Relaxed structures from a DFT study of an O vacancy near the interface of amorphous HfO2 on amorphous InGa3Zn2O8

They can include metastable forms and reference structures, such as a clean host or a free molecule. Learned potentials proposed many of the starting structures, and made any amorphous part.

A periodic cell (Ga30Hf40In10O159Zn20, charge +1, net moment 1 μB), relaxed in r2SCAN:
259
Lattice="11 0 0 0 11 0 0 0 25.96" pbc="T T T"
O 6.218 8.66 0.137
Ga 0.839 4.835 0.163
O 0.454 1.273 0.388
Ga 1.803 9.384 0.506
O 4.156 0.041 0.62
O 4.524 5.876 0.676
Zn 4.602 1.942 0.835
O 0.411 8.14 0.879
O 3.423 8.502 0.885
In 9.653 2.369 0.979
O 10.278 5.891 0.965
O 8.064 10.188 1.236
O 1.835 5.474 1.656
In 9.954 9.599 1.736
Zn 7.201 0.92 1.781
O 7.499 4.856 1.824
Zn 6.968 8.602 1.947
O 2.963 2.101 2.047
Ga 4.421 9.787 2.016
O 1.081 10.373 1.969
Ga 1.274 1.339 2.134
Ga 0.599 6.761 2.274
O 8.723 7.774 2.327
O 5.751 2.151 2.437
O 0.286 3.049 2.362
In 3.571 6.664 2.409
Ga 8.857 5.889 2.512
Zn 2.619 3.868 2.664
O 6.054 10.501 2.732
O 8.861 1.592 2.794
Zn 5.988 4.068 2.835
O 5.167 7.992 2.915
O 1.827 7.874 3.087
O 4.252 4.795 3.403
Zn 4.19 1.294 3.523
O 10.539 5.812 3.501
O 3.45 10.38 3.473
Ga 1.708 9.696 3.702
Ga 0.109 4.088 3.902
O 10.086 9.664 3.867
O 1.097 0.802 4.055
Zn 8.076 2.581 4.269
O 8.165 6.101 4.306
Ga 6.643 10.557 4.441
O 1.821 4.22 4.502
In 10.056 0.65 4.622
In 8.921 8.038 4.594
Ga 5.348 7.764 4.744
O 6.624 3.635 4.832
O 3.389 6.739 4.893
O 6.966 8.823 4.907
O 9.986 3.096 5.027
O 3.669 2.24 5.099
O 7.976 0.7 5.198
Ga 3.434 4.886 5.179
O 1.574 9.236 5.511
Ga 7.241 5.206 5.57
O 5.537 0.291 5.71
O 5.846 6.343 5.764
In 1.967 1.391 5.941
Zn 5.151 2.848 6.126
Ga 2.651 7.887 6.095
O 4.457 8.585 6.322
O 9.725 7.975 6.497
O 10.9 0.383 6.601
Ga 10.468 3.509 6.815
O 4.112 4.44 6.843
Zn 0.059 9.347 6.758
Ga 7.112 0.611 6.96
Ga 4.595 10.304 6.955
O 1.157 2.842 7.199
O 8.029 5.114 7.23
O 10.619 5.284 7.167
O 2.976 0.062 7.324
Zn 5.666 7.246 7.422
O 6.391 2.242 7.482
Ga 9.177 6.6 7.612
O 1.989 7.442 7.733
O 9.31 2.448 7.764
O 8.468 10.678 7.859
O 6.009 10.437 8.14
Ga 9.959 0.73 8.24
O 7.441 7.564 8.232
Zn 0.932 5.868 8.352
In 7.735 3.549 8.669
O 0.429 9.796 8.687
Ga 4.203 4.656 8.757
O 4.55 6.647 8.877
Ga 7.552 9.331 8.852
Ga 2.214 10.359 8.871
Zn 1.73 2.672 8.971
Zn 5.41 1.655 9.136
O 3.756 2.856 9.133
O 10.226 6.868 9.245
Ga 2.875 7.401 9.432
O 6.023 4.59 9.505
O 3.542 9.203 9.461
O 2.393 5.454 9.602
O 1.914 0.796 9.928
Ga 10.765 8.672 10.044
O 9.892 0.982 10.105
O 7.134 2.028 10.08
In 6.331 6.598 10.165
O 8.98 9.264 10.181
O 6.409 8.88 10.382
O 8.852 4.152 10.482
O 4.773 0.631 10.599
O 1.417 7.857 10.611
O 1.139 3.142 10.731
Ga 9.544 5.866 10.717
Ga 4.827 9.834 10.738
Ga 8.266 0.906 11.019
Zn 0.493 0.428 11.146
In 3.297 1.976 11.172
O 8.115 6.846 11.194
Ga 1.862 4.788 11.42
Zn 7.236 3.468 11.564
O 3.569 4.005 11.669
O 10.989 5.317 11.691
Ga 7.929 8.794 11.694
O 5.095 6.677 11.848
O 0.131 9.592 11.871
In 10.272 3.119 12.004
O 7.615 10.661 12.204
O 4.511 9.329 12.427
O 8.335 2.075 12.505
Ga 4.737 5.057 12.527
Ga 1.17 8.027 12.509
O 0.002 1.288 12.824
O 2.132 6.314 12.829
O 2.846 0.926 12.906
O 6.25 4.135 12.981
Zn 5.706 8.004 13.218
O 1.318 3.717 13.306
O 10.604 7.393 13.397
O 7.599 8.232 13.389
Zn 10.404 10.397 13.471
Zn 3.452 10.208 13.664
O 9.731 4.17 13.813
Hf 0.262 5.503 13.87
Hf 7.417 0.796 14.089
Hf 1.587 1.939 14.087
O 2.118 8.61 14.078
O 4.314 5.239 14.373
Zn 8.945 7.448 14.537
O 5.739 2.026 14.707
Hf 3.185 6.911 14.725
O 8.943 10.674 14.713
O 4.927 7.93 14.984
O 0.561 10.804 15.048
Hf 5.756 4.016 15.051
O 8.471 2.13 15.334
O 6.126 10.606 15.265
O 1.673 5.647 15.372
O 3.049 2.44 15.485
O 3.307 10.569 15.547
O 7.349 5.053 15.605
O 10.085 5.943 15.609
O 0.407 2.218 15.73
Hf 9.153 4.074 15.816
Hf 9.96 0.856 16.087
Hf 4.609 0.984 16.106
O 7.967 7.886 16.152
Hf 1.563 9.457 16.165
Hf 6.18 8.858 16.426
O 2.706 7.666 16.61
O 0 8.103 16.7
O 5.418 3.966 17.046
Hf 1.839 3 17.135
O 10.973 4.124 17.064
Hf 0.697 6.206 17.083
O 10.139 10.384 17.477
O 5.951 1.208 17.6
O 5.499 7.178 17.559
O 8.461 4.277 17.74
Hf 9.144 8.498 17.734
Hf 6.866 5.615 17.819
O 9.538 1.843 17.859
O 3.502 1.881 17.878
O 4.954 9.708 17.925
O 7.505 9.708 17.892
O 2.143 10.095 17.904
O 2.203 4.825 18.019
Hf 3.707 8.075 18.432
O 1.056 1.792 18.546
O 8.252 6.854 18.69
Hf 5.273 2.837 18.797
Hf 10.077 3.66 18.907
O 10.77 5.772 18.913
O 1.68 7.509 18.985
Hf 10.077 0.423 19.23
Hf 6.417 10.946 19.206
Hf 2.678 0.51 19.305
O 6.148 4.729 19.466
O 10.153 8.445 19.534
O 3.873 6.462 19.685
O 6.928 2.084 19.762
Hf 1.8 5.619 19.922
O 4.63 0.952 19.976
O 3.267 9.427 20.081
O 8.375 10.801 20.11
O 0.773 10.802 20.183
O 0.744 3.907 20.341
O 8.905 4.557 20.315
O 9.872 2.087 20.427
O 4.195 3.471 20.441
Hf 9.476 6.543 20.455
Hf 0.99 8.778 20.49
O 6.144 9.767 20.935
O 2.362 1.617 21.113
Hf 7.571 3.31 21.215
Hf 4.757 5.353 21.208
O 0.428 6.8 21.264
O 8.045 7.705 21.331
Hf 0.554 2.276 21.513
O 2.679 5.595 21.749
Hf 4.372 9.068 21.849
Hf 8.098 9.648 21.804
O 10.266 9.442 21.928
Hf 4.185 2.047 21.989
O 6.654 4.943 22.021
O 5.295 7.205 22.057
O 2.289 8.455 22.135
O 6.198 2.174 22.453
O 4.214 10.995 22.49
O 9.167 5.816 22.553
O 8.682 2.834 22.85
O 4.254 4.012 22.943
Hf 7.254 6.703 22.999
O 0.488 3.444 23.14
Hf 1.656 6.778 23.065
O 0.42 0.936 23.215
O 7.2 8.742 23.534
O 8.677 10.813 23.462
Hf 10.697 10.124 23.711
Hf 9.656 4.341 23.807
O 3.133 1.731 24.01
O 0.389 8.189 23.975
O 4.25 8.959 23.994
Hf 7.039 2.269 24.337
O 3.122 6.42 24.409
O 0.315 5.771 24.5
O 5.84 6.014 24.52
Hf 3.917 10.883 24.518
O 6.036 0.371 24.663
Hf 1.238 2.145 24.664
Hf 4.111 4.567 24.817
O 8.387 6.602 24.872
O 1.85 10.346 24.921
O 8.022 3.949 24.971
Hf 7.548 10.074 25.114
Hf 10.162 7.317 25.329
O 5.422 3.08 25.427
Hf 4.708 7.526 25.35
O 9.608 9.356 25.372
O 10.635 3.505 25.519
O 2.307 3.813 25.468
O 8.116 1.359 25.856
Zn 7.131 5.371 25.947

A periodic cell (Ga30Hf40In10O159Zn20, charge +2), relaxed in HSE06:
259
Lattice="11 0 0 0 11 0 0 0 25.96" pbc="T T T"
Ga 0.841 4.837 0.126
O 6.178 8.681 0.156
O 0.451 1.273 0.424
Ga 1.776 9.399 0.514
O 4.166 0.065 0.627
O 4.499 5.9 0.686
Zn 4.599 1.961 0.843
O 0.379 8.159 0.888
O 3.397 8.529 0.889
In 9.674 2.362 0.991
O 10.261 5.911 0.958
O 8.074 10.195 1.221
O 1.817 5.467 1.634
In 9.932 9.579 1.74
Zn 7.203 0.934 1.77
O 7.488 4.884 1.842
Zn 6.958 8.626 1.942
Ga 4.425 9.799 1.998
O 1.044 10.367 2.003
O 2.947 2.108 2.071
Ga 1.267 1.341 2.16
Ga 0.579 6.738 2.247
O 0.269 3.037 2.384
In 3.555 6.68 2.39
O 8.703 7.786 2.362
O 5.742 2.161 2.457
Ga 8.842 5.907 2.525
Zn 2.601 3.885 2.654
O 6.062 10.505 2.732
O 8.863 1.607 2.816
Zn 5.966 4.084 2.837
O 5.135 8.007 2.922
O 1.809 7.847 3.069
O 4.227 4.819 3.406
Zn 4.172 1.307 3.527
O 10.527 5.787 3.477
O 3.439 10.383 3.451
Ga 1.73 9.66 3.68
Ga 0.101 4.082 3.909
O 9.988 9.698 3.862
O 1.058 0.827 4.076
Zn 8.055 2.584 4.285
O 8.183 6.111 4.332
Ga 6.637 10.564 4.439
O 1.81 4.231 4.503
In 10.031 0.658 4.617
In 8.882 8.057 4.606
Ga 5.317 7.776 4.741
O 6.62 3.66 4.837
O 3.375 6.769 4.897
O 6.942 8.831 4.896
O 9.976 3.102 5.035
O 3.648 2.197 5.131
O 7.962 0.709 5.198
Ga 3.407 4.927 5.17
O 1.542 9.227 5.478
Ga 7.229 5.228 5.578
O 5.535 0.289 5.706
O 5.838 6.365 5.757
In 1.939 1.385 5.944
Zn 5.119 2.874 6.138
Ga 2.639 7.91 6.098
O 4.437 8.605 6.31
O 9.715 7.971 6.481
O 10.852 0.377 6.59
Ga 10.448 3.516 6.822
O 4.083 4.466 6.824
Zn 0.047 9.347 6.761
Ga 4.578 10.317 6.949
Ga 7.076 0.619 6.962
O 1.113 2.8 7.205
O 8.027 5.123 7.228
O 10.613 5.281 7.176
O 2.944 0.044 7.302
Zn 5.657 7.259 7.422
O 6.374 2.251 7.481
Ga 9.168 6.607 7.611
O 1.984 7.456 7.726
O 9.274 2.467 7.755
O 8.433 10.688 7.844
O 5.987 10.435 8.126
Ga 9.909 0.75 8.214
O 7.434 7.578 8.21
Zn 0.909 5.906 8.364
In 7.716 3.57 8.68
Ga 4.183 4.686 8.746
O 0.438 9.784 8.679
Ga 7.542 9.332 8.841
O 4.536 6.674 8.876
Ga 2.206 10.372 8.875
Zn 1.735 2.686 8.973
O 3.745 2.89 9.126
Zn 5.402 1.711 9.159
O 10.208 6.872 9.24
O 6.006 4.628 9.45
Ga 2.862 7.418 9.428
O 3.522 9.218 9.468
O 2.389 5.466 9.589
O 1.904 0.812 9.917
Ga 10.759 8.685 10.043
O 9.872 0.968 10.067
O 7.125 2.063 10.092
In 6.306 6.606 10.172
O 8.971 9.263 10.158
O 6.399 8.894 10.363
O 8.838 4.168 10.474
O 4.738 0.646 10.573
O 1.403 7.849 10.603
O 1.124 3.16 10.726
Ga 9.529 5.873 10.719
Ga 4.823 9.855 10.729
Ga 8.266 0.94 11.014
Zn 0.468 0.437 11.121
In 3.277 1.984 11.176
O 8.097 6.859 11.157
Ga 1.853 4.798 11.418
Zn 7.281 3.494 11.611
O 3.551 4.003 11.669
O 10.973 5.322 11.691
Ga 7.917 8.819 11.669
O 0.125 9.589 11.85
O 5.094 6.658 11.853
In 10.298 3.136 12.042
O 7.614 10.688 12.182
O 4.523 9.343 12.412
O 8.373 2.087 12.5
Ga 4.72 5.046 12.539
Ga 1.16 8.019 12.503
O 0.02 1.288 12.808
O 2.119 6.305 12.82
O 2.85 0.939 12.901
O 6.227 4.122 12.993
Zn 5.706 8.009 13.21
O 1.294 3.71 13.31
O 10.603 7.394 13.396
O 7.601 8.243 13.352
Zn 10.428 10.412 13.467
Zn 3.447 10.206 13.651
O 9.72 4.186 13.818
Hf 0.26 5.508 13.877
Hf 7.422 0.794 14.098
Hf 1.593 1.932 14.098
O 2.118 8.605 14.06
O 4.307 5.238 14.378
Zn 8.94 7.471 14.522
O 5.748 2.027 14.729
Hf 3.186 6.917 14.726
O 8.954 10.684 14.7
O 4.931 7.925 14.976
Hf 5.745 4.015 15.069
O 0.57 10.807 15.051
O 8.483 2.126 15.335
O 6.136 10.608 15.267
O 1.671 5.664 15.371
O 3.051 2.436 15.488
O 3.306 10.57 15.537
O 7.341 5.039 15.625
O 10.09 5.935 15.615
O 0.416 2.213 15.736
Hf 9.151 4.075 15.825
Hf 9.965 0.854 16.09
Hf 4.612 0.973 16.112
O 7.979 7.901 16.143
Hf 1.572 9.452 16.168
Hf 6.181 8.849 16.431
O 2.719 7.676 16.604
O 0.008 8.098 16.709
Hf 1.84 2.991 17.14
O 5.418 3.971 17.067
O 10.972 4.115 17.07
Hf 0.689 6.193 17.085
O 10.124 10.379 17.477
O 5.947 1.2 17.609
O 5.512 7.17 17.561
O 8.468 4.274 17.75
Hf 9.143 8.492 17.735
Hf 6.865 5.594 17.836
O 9.55 1.839 17.862
O 3.503 1.873 17.875
O 4.952 9.697 17.918
O 7.497 9.69 17.897
O 2.146 10.088 17.903
O 2.191 4.822 18.016
Hf 3.712 8.062 18.433
O 1.067 1.783 18.549
O 8.256 6.846 18.692
Hf 5.271 2.82 18.806
Hf 10.083 3.655 18.918
O 10.776 5.761 18.926
O 1.688 7.498 18.987
Hf 10.076 0.419 19.23
Hf 6.412 10.932 19.204
Hf 2.674 0.503 19.302
O 6.172 4.695 19.492
O 10.153 8.431 19.537
O 3.876 6.439 19.677
O 6.917 2.069 19.779
Hf 1.798 5.611 19.921
O 4.623 0.947 19.976
O 3.275 9.412 20.078
O 8.372 10.789 20.105
O 0.773 10.789 20.177
O 8.918 4.548 20.337
O 9.895 2.074 20.423
O 4.199 3.467 20.448
O 0.751 3.896 20.35
Hf 9.472 6.542 20.455
Hf 0.988 8.769 20.48
O 6.143 9.762 20.933
O 2.366 1.597 21.118
Hf 7.537 3.331 21.208
Hf 4.743 5.354 21.216
O 0.426 6.801 21.267
O 8.047 7.7 21.349
Hf 0.565 2.264 21.513
O 2.675 5.607 21.75
Hf 4.371 9.072 21.85
Hf 8.09 9.645 21.798
O 10.253 9.443 21.929
Hf 4.185 2.041 21.986
O 6.636 4.957 22.035
O 5.281 7.209 22.061
O 2.283 8.463 22.129
O 6.189 2.196 22.472
O 4.232 10.996 22.505
O 9.155 5.82 22.588
O 8.664 2.831 22.837
O 4.235 4.008 22.942
Hf 7.241 6.706 23.009
Hf 1.651 6.795 23.057
O 0.413 0.93 23.227
O 0.496 3.419 23.151
O 7.167 8.753 23.526
O 8.667 10.805 23.47
Hf 10.684 10.122 23.704
Hf 9.668 4.312 23.78
O 3.132 1.724 24.017
O 0.396 8.2 23.989
O 4.226 8.965 24
Hf 7.038 2.29 24.342
O 3.106 6.419 24.419
O 0.302 5.772 24.493
O 5.817 6.021 24.533
Hf 3.928 10.888 24.524
O 6.055 0.385 24.684
Hf 1.243 2.123 24.675
Hf 4.102 4.573 24.802
O 8.022 3.983 24.939
O 8.344 6.681 24.902
O 1.852 10.382 24.954
Hf 7.538 10.049 25.097
Hf 10.149 7.319 25.319
Hf 4.683 7.529 25.349
O 5.416 3.1 25.436
O 9.603 9.359 25.37
O 10.631 3.501 25.525
O 2.304 3.802 25.467
O 8.104 1.434 25.913
Zn 7.148 5.383 25.941

A periodic cell (Ga30Hf40In10O159Zn20, charge +2), relaxed in HSE06:
259
Lattice="11 0 0 0 11 0 0 0 25.96" pbc="T T T"
Ga 0.888 4.832 0.106
O 6.216 8.561 0.116
O 0.538 1.293 0.42
Ga 1.754 9.385 0.532
O 4.186 0.034 0.644
O 4.614 5.828 0.824
Zn 4.665 1.923 0.927
O 10.296 5.882 0.917
O 0.367 8.154 0.883
O 3.377 8.484 0.904
In 9.738 2.351 0.966
O 7.894 10.116 1.337
Zn 7.195 0.933 1.643
O 1.849 5.476 1.613
In 9.87 9.608 1.747
O 7.491 5.094 1.753
Zn 6.965 8.399 1.896
Ga 4.392 9.801 2.048
O 0.989 10.371 1.977
Ga 1.319 1.326 2.182
O 3.045 2.06 2.164
O 6.037 2.508 2.249
Zn 5.722 4.471 2.24
Ga 0.556 6.709 2.219
O 0.358 3.021 2.387
In 3.486 6.753 2.434
O 8.777 7.783 2.372
Ga 8.868 5.906 2.583
O 8.844 1.674 2.746
Zn 2.639 3.871 2.683
O 5.169 8.103 2.88
O 5.756 10.958 2.871
O 1.703 7.843 3.1
O 4.215 4.91 3.393
O 10.541 5.725 3.453
O 3.308 10.245 3.473
Zn 4.076 1.089 3.674
Ga 1.545 9.671 3.713
Zn 7.429 2.543 3.778
Ga 0.165 4.055 3.929
O 9.99 9.798 3.869
O 1.035 0.796 4.078
O 8.206 6.145 4.357
Ga 6.616 10.62 4.427
O 1.873 4.312 4.5
In 9.947 0.873 4.596
In 8.898 8.117 4.605
Ga 5.307 7.83 4.74
O 6.94 8.874 4.746
O 3.414 6.877 4.859
O 6.551 3.643 4.979
O 7.891 0.798 5.131
O 10.133 3.059 5.064
O 3.615 2.121 5.182
Ga 3.456 5.024 5.171
O 1.478 9.231 5.516
Ga 7.227 5.207 5.557
O 5.859 6.408 5.719
O 5.531 0.256 5.768
In 1.873 1.357 5.987
Zn 5.079 2.906 6.148
Ga 2.644 7.976 6.108
O 4.454 8.632 6.34
O 9.68 8.008 6.49
O 10.818 0.426 6.586
Ga 10.465 3.532 6.832
O 4.066 4.523 6.831
Zn 10.984 9.411 6.768
Ga 7.066 0.685 6.934
Ga 4.577 10.327 7.034
O 1.123 2.817 7.249
O 7.989 5.174 7.243
O 10.595 5.305 7.18
O 2.918 0.023 7.331
Zn 5.656 7.224 7.416
O 6.334 2.273 7.517
Ga 9.147 6.628 7.61
O 2.012 7.448 7.722
O 9.262 2.511 7.767
O 8.412 10.722 7.805
Ga 9.878 0.796 8.21
O 7.412 7.619 8.216
O 5.979 10.496 8.205
Zn 0.909 5.922 8.349
In 7.691 3.596 8.668
O 0.424 9.791 8.686
Ga 4.178 4.694 8.765
Ga 7.514 9.376 8.84
O 4.536 6.68 8.886
Ga 2.185 10.368 8.905
Zn 1.741 2.691 9.002
O 3.747 2.897 9.142
Zn 5.407 1.684 9.177
O 10.198 6.895 9.241
Ga 2.861 7.425 9.433
O 5.998 4.646 9.481
O 3.521 9.226 9.48
O 2.379 5.477 9.6
O 1.907 0.812 9.951
Ga 10.738 8.692 10.039
O 9.865 0.985 10.069
O 7.127 2.082 10.103
In 6.31 6.631 10.174
O 8.951 9.299 10.15
O 6.388 8.904 10.385
O 8.835 4.181 10.477
O 4.748 0.658 10.623
O 1.396 7.867 10.604
Ga 9.527 5.883 10.716
Ga 4.815 9.864 10.747
O 1.12 3.167 10.752
Ga 8.26 0.953 11.018
Zn 0.452 0.446 11.13
In 3.283 1.995 11.191
O 8.104 6.88 11.162
Ga 1.849 4.814 11.42
Zn 7.276 3.503 11.603
O 3.546 4.015 11.68
O 10.97 5.338 11.697
Ga 7.91 8.835 11.667
O 5.1 6.665 11.861
O 0.106 9.592 11.852
In 10.291 3.143 12.037
O 7.609 10.703 12.19
O 4.497 9.336 12.424
O 8.376 2.096 12.508
Ga 4.73 5.05 12.535
Ga 1.155 8.029 12.503
O 0.026 1.296 12.827
O 2.115 6.32 12.822
O 2.861 0.955 12.924
O 6.23 4.121 13
Zn 5.701 8.018 13.212
O 1.3 3.73 13.325
O 10.602 7.407 13.412
O 7.594 8.264 13.354
Zn 10.424 10.412 13.471
Zn 3.436 10.214 13.661
O 9.723 4.187 13.822
Hf 0.256 5.518 13.879
Hf 7.428 0.797 14.095
Hf 1.602 1.958 14.097
O 2.112 8.606 14.073
O 4.305 5.238 14.376
Zn 8.939 7.497 14.511
O 5.756 2.023 14.729
Hf 3.186 6.915 14.721
O 8.946 10.676 14.706
O 4.933 7.922 14.983
Hf 5.735 4.009 15.067
O 0.549 10.767 15.065
O 8.501 2.123 15.339
O 6.135 10.603 15.271
O 1.675 5.664 15.369
O 3.071 2.449 15.497
O 7.333 5.033 15.632
O 10.096 5.927 15.627
O 3.299 10.572 15.551
O 0.45 2.17 15.758
Hf 9.146 4.077 15.82
Hf 9.97 0.836 16.092
Hf 4.621 0.964 16.11
O 7.986 7.888 16.144
Hf 1.573 9.435 16.171
Hf 6.188 8.84 16.425
O 2.723 7.658 16.61
O 0.015 8.08 16.726
O 5.422 3.958 17.069
O 10.979 4.092 17.066
Hf 0.696 6.172 17.083
Hf 1.854 2.968 17.152
O 10.128 10.361 17.484
O 5.96 1.187 17.61
O 5.521 7.162 17.565
Hf 9.153 8.471 17.739
O 8.473 4.258 17.75
Hf 6.87 5.585 17.829
O 3.515 1.845 17.882
O 9.562 1.819 17.869
O 4.961 9.687 17.92
O 7.507 9.672 17.897
O 2.162 10.047 17.92
O 2.196 4.803 18.021
Hf 3.716 8.053 18.431
O 1.08 1.755 18.569
O 8.268 6.826 18.695
Hf 5.286 2.804 18.8
Hf 10.089 3.633 18.91
O 10.79 5.739 18.934
O 1.697 7.481 19.006
Hf 10.091 0.4 19.231
Hf 6.423 10.909 19.195
Hf 2.69 0.47 19.302
O 6.167 4.689 19.486
O 10.164 8.409 19.549
O 3.881 6.415 19.669
O 6.928 2.057 19.783
Hf 1.81 5.593 19.924
O 4.641 0.919 19.987
O 3.295 9.388 20.094
O 8.382 10.775 20.102
O 0.786 10.768 20.187
O 0.768 3.873 20.349
O 8.924 4.522 20.328
O 9.904 2.055 20.427
O 4.206 3.433 20.439
Hf 9.489 6.512 20.453
Hf 0.997 8.75 20.493
O 6.154 9.728 20.917
O 2.391 1.553 21.128
Hf 7.564 3.297 21.215
Hf 4.762 5.318 21.183
O 0.439 6.78 21.289
O 8.062 7.675 21.345
Hf 0.591 2.234 21.496
O 2.697 5.595 21.759
Hf 8.099 9.624 21.784
Hf 4.394 9.036 21.856
O 10.265 9.43 21.936
Hf 4.22 1.983 21.97
O 6.644 4.921 22.031
O 5.296 7.171 22.046
O 2.304 8.443 22.146
O 6.223 2.151 22.485
O 4.271 10.948 22.525
O 9.152 5.772 22.573
O 8.695 2.788 22.838
O 4.248 3.953 22.912
Hf 7.237 6.689 22.977
O 0.531 3.395 23.131
Hf 1.675 6.776 23.064
O 0.426 0.907 23.227
O 7.139 8.745 23.489
O 8.664 10.761 23.467
Hf 10.67 10.122 23.71
Hf 9.709 4.276 23.756
O 3.169 1.688 24.009
O 0.399 8.204 23.998
O 4.249 8.909 24.032
Hf 7.09 2.234 24.344
O 0.318 5.763 24.468
O 5.805 5.973 24.53
O 3.111 6.351 24.473
Hf 3.935 10.845 24.541
O 6.075 0.344 24.721
Hf 1.287 2.106 24.662
Hf 4.149 4.491 24.756
O 8.362 6.739 24.843
O 8.076 3.937 24.948
O 1.882 10.357 24.966
Hf 7.523 9.982 25.094
Hf 10.176 7.312 25.322
O 5.444 3.04 25.414
Hf 4.659 7.464 25.382
O 9.589 9.387 25.441
O 10.677 3.49 25.505
O 2.345 3.773 25.463
O 8.215 1.324 25.849
Zn 7.254 5.433 25.844
